Relaxed structures from a DFT study of the aqueous equilibrium [Ba(H2O)9]²⁺ + HPO4²⁻ ⇌ [Ba(HPO4)(H2O)7] + 2 H2O; ligand, in any protonation state: phosphate

They can include metastable forms and fragments. Learned potentials proposed many of the starting structures.

A dissolved species with 12 outer waters (25 H, 16 O and 1 P atoms, charge -2, singlet), relaxed in B3LYP-D4 in a continuum of water:
42
pbc="F F F"
O -0.392 -0.991 -0.141
P -0.255 0.536 -0.098
O 0.634 0.98 1.065
O -1.608 1.244 -0.124
O 0.461 1.002 -1.476
H 1.336 0.539 -1.62
O 1.13 -2.634 1.356
H 0.533 -2.045 0.821
H 1.299 -3.399 0.786
O -0.778 0.147 3.35
H -0.204 0.453 2.612
H -1.657 0.06 2.923
O 2.898 -0.506 1.038
H 2.46 -1.371 1.213
H 2.133 0.127 1.098
O 4.853 -0.002 2.896
H 5.673 0.086 2.388
H 4.156 -0.178 2.216
O 0.581 -2.292 -2.265
H 0.5 -3.249 -2.134
H 0.18 -1.872 -1.455
O -2.907 -2.026 -0.16
H -3.253 -1.438 -0.863
H -1.965 -1.726 -0.104
O -1.764 3.917 0.03
H -1.719 2.927 -0.07
H -1.626 4.265 -0.863
O -3.251 0.118 -2.043
H -2.562 -0.11 -2.703
H -2.731 0.588 -1.347
O 2.689 -0.478 -1.757
H 2.152 -1.271 -1.971
H 2.878 -0.554 -0.791
O -3.199 0.095 1.8
H -3.273 -0.763 1.332
H -2.687 0.629 1.145
O -0.912 -0.299 -3.637
H -0.515 -1.156 -3.379
H -0.47 0.318 -3.017
O 0.645 3.689 1.527
H 0.698 2.711 1.391
H -0.166 3.928 1.03

A dissolved species with 12 outer waters (25 H, 16 O and 1 P atoms, charge -2, singlet), relaxed in B3LYP-D4 in a continuum of water:
42
pbc="F F F"
O 0.056 -1.175 -1.832
P 0.53 0.2 -1.366
O 1.263 0.119 -0.014
O -0.58 1.246 -1.355
O 1.6 0.747 -2.451
H 2.395 0.15 -2.514
O 3.736 -0.951 -2.341
H 3.993 -0.552 -1.478
H 3.22 -1.753 -2.087
O 2.014 -3.013 -1.541
H 1.256 -2.394 -1.717
H 2.081 -2.977 -0.566
O 3.94 0.377 0.104
H 2.946 0.318 0.101
H 4.219 -0.167 0.856
O -2.025 -2.352 -0.544
H -1.679 -2.535 0.36
H -1.251 -1.961 -1.027
O -0.991 -2.61 2.061
H -0.04 -2.493 1.832
H -1.293 -1.721 2.351
O 0.53 1.402 2.263
H 0.818 0.941 1.434
H -0.308 0.947 2.499
O -2.741 0.271 0.033
H -2.672 -0.689 -0.184
H -1.977 0.665 -0.459
O -3.335 3.118 0.334
H -2.365 3.234 0.483
H -3.449 2.151 0.362
O -0.57 3.265 0.467
H -0.511 2.588 -0.255
H -0.197 2.774 1.234
O 1.621 -2.228 1.192
H 2.296 -2.085 1.871
H 1.494 -1.339 0.752
O -2.555 2.811 -2.482
H -2.96 3.028 -1.619
H -1.812 2.22 -2.226
O -1.872 0.01 2.581
H -2.256 0.174 1.677
H -2.568 0.241 3.214

A dissolved species with 12 outer waters (25 H, 16 O and 1 P atoms, charge -2, singlet), relaxed in B3LYP-D4 in a continuum of water:
42
pbc="F F F"
O -0.149 -1.501 -0.423
P -0.064 -0.078 0.139
O 0.061 -0.082 1.669
O -1.2 0.813 -0.352
O 1.28 0.605 -0.444
H 2.121 0.108 -0.206
O 0.478 4.402 -1.463
H 0.686 3.596 -1.987
H -0.05 4.065 -0.703
O 2.044 -3.031 -0.679
H 1.211 -2.491 -0.6
H 2.14 -3.208 -1.626
O 0.34 2.343 2.843
H 0.266 1.442 2.431
H 1.287 2.547 2.823
O -1.49 0.872 -3.068
H -1.267 -0.069 -3.245
H -1.461 0.907 -2.079
O 1.056 2.01 -2.854
H 1.258 1.507 -2.037
H 0.163 1.669 -3.096
O -3.644 -0.51 -0.156
H -2.818 0.021 -0.235
H -3.309 -1.385 0.134
O -2.247 -2.866 0.715
H -1.473 -2.461 0.251
H -2.133 -2.54 1.635
O -1.625 -1.577 3.148
H -1.019 -0.988 2.622
H -2.35 -1 3.43
O -0.727 -1.839 -3.045
H -0.493 -1.727 -2.085
H 0.12 -1.988 -3.491
O -1.076 3.351 0.614
H -0.558 3.171 1.429
H -1.186 2.444 0.229
O 2.376 -0.841 2.817
H 2.263 -1.736 3.17
H 1.494 -0.604 2.424
O 3.421 -0.817 0.255
H 3.084 -1.668 -0.114
H 3.192 -0.869 1.214

A dissolved species (1 Ba, 15 H, 11 O and 1 P atoms, singlet), relaxed in B3LYP-D4 in a continuum of water:
28
pbc="F F F"
Ba 0.372 -0.418 0.66
O 0.57 2.116 -0.557
P -0.333 2.303 -1.778
O -0.119 1.155 -2.773
O -1.788 2.539 -1.412
O 0.112 3.689 -2.524
O 1.94 -0.333 -1.753
O 1.189 -1.029 3.261
O -1.194 -1.095 -1.661
O 0.769 2.108 2.078
O -1.454 -2.321 1.627
O -2.125 0.934 0.74
O 1.597 -2.925 0.298
H -0.922 -1.885 -2.152
H 0.624 2.423 1.151
H -1.722 -2.339 2.559
H 1.477 -1.898 3.58
H 2.029 -1.155 -2.258
H 2.124 -3.144 -0.487
H -2.92 0.394 0.622
H 1.288 0.215 -2.262
H 1.572 -0.392 3.884
H 1.137 -3.748 0.525
H -2.262 -2.529 1.133
H 0.015 2.441 2.588
H -0.897 -0.329 -2.218
H -2.114 1.557 -0.038
H 1.032 3.667 -2.834

A dissolved species (1 Ba, 13 H, 10 O and 1 P atoms, singlet), relaxed in B3LYP-D4 in a continuum of water:
25
pbc="F F F"
Ba -0.566 0.183 0.192
O 1.361 -1.112 2.13
P 2.477 -1.305 0.907
O 2.943 0.142 0.715
O 1.624 -1.77 -0.279
O 3.529 -2.278 1.368
O 1.122 1.891 1.748
O -1.311 -0.069 -2.462
O -3.274 -0.251 0.585
O -0.833 -2.677 0.189
O -1.734 2.705 -0.057
O 1.589 1.287 -1.336
H 1.016 -1.961 2.451
H 1.273 2.793 1.427
H 1.935 1.385 1.494
H -2.091 -0.56 -2.761
H -0.666 -0.158 -3.181
H -3.715 -1.114 0.551
H -3.988 0.402 0.518
H 0.135 -2.618 -0.028
H -1.245 -3.129 -0.561
H -1.216 3.519 0.039
H -2.397 2.91 -0.734
H 1.778 0.893 -2.201
H 2.256 0.891 -0.715

A dissolved species (1 Ba, 15 H, 11 O and 1 P atoms, singlet), relaxed in B3LYP-D4 in a continuum of water:
28
pbc="F F F"
Ba 0.419 -0.439 0.652
O 0.549 2.14 -0.48
P -0.365 2.328 -1.688
O -0.165 1.203 -2.712
O -1.825 2.528 -1.31
O 0.181 3.713 -2.368
O 1.941 -0.274 -1.776
O 1.754 -1.034 3.018
O -1.178 -1.101 -1.658
O 0.617 2.065 2.165
O -1.312 -2.327 1.815
O -2.138 0.815 0.765
O 1.549 -2.967 0.148
H -0.886 -1.865 -2.178
H 0.503 2.395 1.238
H -2.212 -2.449 1.472
H 2.135 -1.881 3.295
H 2.035 -1.085 -2.298
H 1.959 -3.198 -0.7
H -2.905 0.247 0.601
H 1.272 0.273 -2.266
H 1.949 -0.418 3.741
H 1.094 -3.775 0.432
H -1.407 -2.377 2.779
H -0.183 2.341 2.638
H -0.909 -0.308 -2.191
H -2.137 1.473 0.016
H -0.332 3.974 -3.15

A dissolved species (1 Ba, 13 H, 10 O and 1 P atoms, singlet), relaxed in B3LYP-D4 in a continuum of water:
25
pbc="F F F"
Ba -0.581 0.154 0.223
O 1.434 -1.298 2.052
P 2.441 -1.454 0.735
O 2.957 -0.018 0.596
O 1.479 -1.805 -0.406
O 3.48 -2.499 1.042
O 1.229 1.722 1.799
O -1.313 -0.152 -2.437
O -3.324 -0.045 0.552
O -0.959 -2.695 0.21
O -1.558 2.751 -0.036
O 1.545 1.174 -1.397
H 1.065 -2.15 2.336
H 1.39 2.635 1.52
H 2.013 1.209 1.477
H -2.024 -0.744 -2.726
H -0.627 -0.235 -3.117
H -3.845 -0.863 0.561
H -3.975 0.67 0.476
H -0.009 -2.66 -0.077
H -1.436 -3.13 -0.513
H -0.973 3.52 -0.112
H -2.331 2.97 -0.58
H 2.227 0.811 -0.773
H 1.694 2.131 -1.408

A dissolved species (1 Ba, 11 H, 9 O and 1 P atoms, singlet), relaxed in B3LYP-D4 in a continuum of water:
22
pbc="F F F"
Ba -0.537 -0.224 0.551
O 1.808 1.12 0.289
P 2.032 1.034 -1.224
O 0.67 1 -1.93
O 2.827 2.379 -1.705
O 2.946 -0.105 -1.641
O 1.328 -2.051 -0.552
O -0.934 -2.555 2.017
O -1.47 2.098 -0.828
O -0.946 0.951 3.024
O -2.347 -1.164 -1.334
H -2.465 -2.107 -1.527
H -0.682 -3.438 1.703
H -1.363 2.993 -0.474
H -0.749 1.876 3.24
H 2.032 -1.494 -0.977
H -1.554 0.653 3.719
H 1.799 -2.649 0.047
H -1.648 -2.71 2.655
H -0.651 1.918 -1.367
H 2.344 3.194 -1.492
H -2.44 -0.72 -2.192

A dissolved species (1 Ba, 9 H, 8 O and 1 P atoms, singlet), relaxed in B3LYP-D4 in a continuum of water:
19
pbc="F F F"
Ba 0.641 0.316 -0.072
O -0.442 -1.976 1.274
P -0.77 -2.818 -0.136
O 0.247 -2.132 -1.053
O -0.525 -4.284 0.122
O -2.214 -2.466 -0.487
O -2.06 0.183 -0.776
O 0.053 1.114 2.486
O 3.217 1.138 -0.663
O 0.225 2.414 -1.811
H -1.127 -2.074 1.954
H -2.265 -0.794 -0.683
H -2.744 0.647 -0.272
H -0.33 0.551 3.176
H 0.261 1.953 2.926
H 4.032 0.615 -0.599
H 3.509 2.041 -0.865
H -0.606 2.618 -2.267
H 0.899 2.954 -2.253

A dissolved species (1 Ba, 11 H, 9 O and 1 P atoms, singlet), relaxed in B3LYP-D4 in a continuum of water:
22
pbc="F F F"
Ba -0.26 0.465 0.577
O 2.258 -0.435 -0.433
P 1.683 -1.123 -1.845
O 0.415 -0.276 -2.008
O 1.381 -2.577 -1.494
O 2.723 -0.933 -2.919
O -2.6 0.319 2.058
O -0.248 -2.345 0.608
O -0.533 2.832 -0.831
O -2.176 -0.467 -1.39
O 1.594 1.363 2.423
H -1.333 -0.519 -1.903
H 0.362 -2.569 -0.156
H -0.486 2.849 -1.8
H 2.551 1.382 2.262
H -3.389 -0.146 1.739
H -1.072 3.603 -0.59
H -2.654 0.272 3.026
H 1.456 1.931 3.197
H 0.107 -2.821 1.373
H 2.963 -0.949 -0.01
H -2.743 0.144 -1.883

A dissolved species (1 Ba, 11 H, 9 O and 1 P atoms, singlet), relaxed in B3LYP-D4 in a continuum of water:
22
pbc="F F F"
Ba -0.111 -0.053 1.045
O 1.1 -1.878 -0.396
P 1.216 -2.103 -1.903
O -0.122 -1.943 -2.625
O 1.987 -3.341 -2.302
O 2.14 -0.789 -2.355
O -2.46 -0.838 2.307
O -1.776 -0.535 -1.133
O -1.217 2.491 0.887
O 1.413 1.36 -0.81
O 1.48 0.588 3.242
H -1.199 -1.057 -1.773
H -2.73 -0.647 3.218
H 1.071 2.108 -1.322
H -2.092 2.739 1.225
H 2.374 0.242 3.397
H 1.444 1.42 3.74
H -1.035 3.123 0.174
H 1.72 0.699 -1.476
H 2.263 -0.73 -3.316
H -2.182 0.17 -1.658
H -3.285 -1.027 1.833

A dissolved species (1 Ba, 17 H, 12 O and 1 P atoms, singlet), relaxed in B3LYP-D4 in a continuum of water:
31
pbc="F F F"
Ba 0.343 -0.434 -0.318
O -0.054 0.918 2.078
P -0.504 2.38 2.185
O 0.508 3.349 1.593
O -0.512 2.774 3.777
O -1.929 2.555 1.667
O 1.302 -3.028 0.274
O 1.618 2.086 -0.484
O -0.201 0.64 -2.934
O -1.033 -2.027 -2.304
O -1.914 -1.738 1.008
O 2.423 -1.081 -2.126
O 2.338 -0.176 1.849
O -2.312 0.708 -0.183
H 1.244 2.638 0.261
H -1.169 2.267 4.282
H 1.036 -3.774 -0.285
H 1.253 -3.37 1.18
H 1.501 2.618 -1.285
H -0.769 1.416 -3.053
H -0.75 -0.12 -3.2
H -0.583 -2.751 -2.767
H -1.911 -2.379 -2.087
H -2.437 -0.987 0.657
H -2.318 -2.531 0.623
H 3.282 -1.406 -1.817
H 2.635 -0.459 -2.839
H 2.487 -0.893 2.482
H 1.542 0.315 2.185
H -2.864 1.036 -0.908
H -2.25 1.453 0.49

A dissolved species (1 Ba, 15 H, 11 O and 1 P atoms, singlet), relaxed in B3LYP-D4 in a continuum of water:
28
pbc="F F F"
Ba 0.229 -0.334 -0.384
O 0.687 3.063 1.982
P -0.251 3.371 0.634
O 0.292 2.338 -0.348
O -1.693 3.085 1.059
O -0.006 4.813 0.25
O -2.28 0.562 0.733
O 2.397 -2.138 0.063
O -0.997 -2.523 0.888
O 2.085 0.344 -2.37
O -2.203 -0.156 -1.911
O 0.565 -2.581 -2.158
O 1.081 0.356 2.209
H 0.433 3.606 2.745
H -2.115 1.544 0.911
H -2.707 0.207 1.526
H 2.15 -2.793 -0.613
H 2.551 -2.65 0.872
H -1.741 -2.451 1.505
H -0.539 -3.339 1.141
H 2.688 -0.239 -2.857
H 2.364 1.244 -2.595
H -2.646 0.077 -1.067
H -2.683 -0.925 -2.252
H 0.811 -2.479 -3.091
H -0.075 -3.31 -2.149
H 0.664 -0.023 2.997
H 0.941 1.33 2.28

A dissolved species (1 Ba, 17 H, 12 O and 1 P atoms, singlet), relaxed in B3LYP-D4 in a continuum of water:
31
pbc="F F F"
Ba 0.132 0.281 -0.397
O -0.006 -1.47 1.708
P 0.359 -1.135 3.157
O 1.845 -0.852 3.331
O 0.128 -2.493 4.048
O -0.555 -0.054 3.725
O -1.412 2.425 -1.713
O -0.711 -2.634 -0.555
O -0.866 1.761 1.788
O -0.698 0.106 -3.161
O -2.623 -0.587 -0.451
O 2.286 -0.951 -1.722
O 1.377 2.695 -1.304
O 2.483 0.603 1.17
H -0.802 -2.77 4.069
H -1.532 1.857 -2.498
H -2.294 2.766 -1.498
H -0.43 -2.52 0.386
H -0.245 -3.415 -0.886
H -1.779 2.083 1.768
H -0.817 1.134 2.568
H -0.072 0.173 -3.9
H -1.312 -0.599 -3.42
H -2.396 -1.518 -0.637
H -3.224 -0.324 -1.164
H 3.211 -0.718 -1.55
H 2.271 -1.264 -2.639
H 0.571 3.08 -1.695
H 2.053 2.756 -1.996
H 2.331 0.091 2.015
H 2.729 1.496 1.453

A dissolved species with 12 outer waters (1 Ba, 39 H, 23 O and 1 P atoms, singlet), relaxed in B3LYP-D4 in a continuum of water:
64
pbc="F F F"
Ba 0.472 0.186 0.273
O 0.415 2.56 -1.147
P -0.662 2.637 -2.222
O -0.733 1.358 -3.067
O -2.035 2.997 -1.634
O -0.203 3.846 -3.196
O 1.523 -0.033 -2.567
O 1.511 -0.454 2.894
O -1.585 -0.711 -1.496
O 1.376 2.692 1.488
O -1.393 -1.367 1.855
O -2.013 1.728 0.741
O 2.04 -2.196 0.068
H -1.329 -1.626 -1.77
H 1.092 3.034 0.615
H -2.28 -1.195 1.469
H 1.834 -1.36 3.011
H 1.497 -0.974 -2.827
H 2.852 -2.026 0.586
H -2.733 1.068 0.719
H 0.711 0.423 -2.913
H 2.304 0.128 2.985
H 1.485 -2.855 0.544
H -1.389 -0.951 2.743
H 0.614 2.836 2.103
H -1.387 -0.075 -2.227
H -2.106 2.249 -0.103
H -0.84 3.999 -3.947
O 4.335 -1.01 1.214
H 4.203 -0.239 1.806
H 5.26 -1.273 1.323
O 3.534 1.347 2.62
H 3.912 1.839 3.363
H 2.893 1.956 2.186
O -0.123 -3.635 0.935
H -0.291 -4.473 1.421
H -0.632 -2.93 1.396
O -0.913 2.729 3.037
H -0.866 1.902 3.565
H -1.425 2.455 2.239
O -2.039 4.178 -5.162
H -2.826 3.912 -4.619
H -2.188 5.109 -5.387
O -0.824 -3.332 -1.775
H 0.069 -3.266 -2.179
H -0.636 -3.504 -0.823
O 1.789 -2.81 -2.573
H 2.06 -2.67 -1.632
H 2.457 -3.389 -2.968
O 3.203 0.85 -0.6
H 2.87 0.527 -1.463
H 3.748 0.132 -0.225
O -3.96 3.272 -3.443
H -4.574 3.952 -3.128
H -3.283 3.164 -2.712
O -3.55 -0.588 0.327
H -4.427 -0.927 0.094
H -2.981 -0.676 -0.48
O -0.803 0.14 4.156
H -0.861 -0.107 5.09
H 0.118 -0.08 3.869
O -0.528 -6.064 2.21
H -1.454 -6.354 2.182
H -0.308 -6.054 3.155

A dissolved species with 12 outer waters (1 Ba, 41 H, 24 O and 1 P atoms, singlet), relaxed in B3LYP-D4 in a continuum of water:
67
pbc="F F F"
Ba 0.633 -0.295 -0.622
O 1.196 1.635 2.892
P 0.615 2.609 1.869
O 1.684 3.445 1.178
O -0.319 3.665 2.666
O -0.288 1.888 0.849
O 1.404 -2.979 -0.105
O 2.387 1.917 -0.997
O -0.718 1.281 -2.636
O -1.289 -2.042 -2.095
O -1.405 -1.423 1.075
O 1.178 -1.384 -3.188
O 2.429 -0.339 1.531
O -2.834 0.856 0.757
H 2.194 2.546 -0.254
H -1.075 3.225 3.154
H 0.655 -3.593 -0.284
H 1.633 -3.086 0.846
H 2.273 2.438 -1.806
H -0.857 2.169 -2.222
H -1.615 0.882 -2.635
H -0.595 -1.99 -2.783
H -1.214 -2.949 -1.72
H -2.06 -0.675 1.067
H -1.845 -2.157 0.619
H 1.909 -2.035 -3.182
H 1.359 -0.689 -3.858
H 2.362 -1.19 2.013
H 2.05 0.352 2.135
H -2.973 0.687 -0.199
H -1.982 1.351 0.822
O 0.913 5.377 -0.566
H 1.281 4.719 0.079
H 0.172 4.867 -0.955
O 1.154 0.97 -4.608
H 0.761 0.991 -5.494
H 0.409 1.162 -3.987
O -0.694 6.259 1.597
H -0.637 5.387 2.04
H -0.146 6.121 0.793
O -0.543 -2.156 3.524
H -1.139 -2.812 3.917
H -0.936 -1.927 2.641
O 0.924 -5.451 -3.052
H 1.649 -4.795 -2.911
H 0.574 -5.255 -3.934
O -2.264 2.342 3.956
H -2.555 2.784 4.767
H -1.711 1.572 4.26
O 1.917 -2.877 2.6
H 2.427 -3.456 3.185
H 1.046 -2.72 3.046
O -0.467 0.432 4.613
H -0.558 -0.493 4.296
H 0.183 0.85 3.984
O -1.09 3.51 -1.146
H -0.838 2.956 -0.354
H -2.016 3.757 -1.008
O -3.088 -0.007 -1.962
H -2.594 -0.86 -2.019
H -3.909 -0.139 -2.459
O 2.775 -3.512 -2.405
H 2.46 -3.338 -1.483
H 3.723 -3.699 -2.339
O -0.676 -4.518 -1.064
H -0.179 -4.965 -1.798
H -1.223 -5.197 -0.643
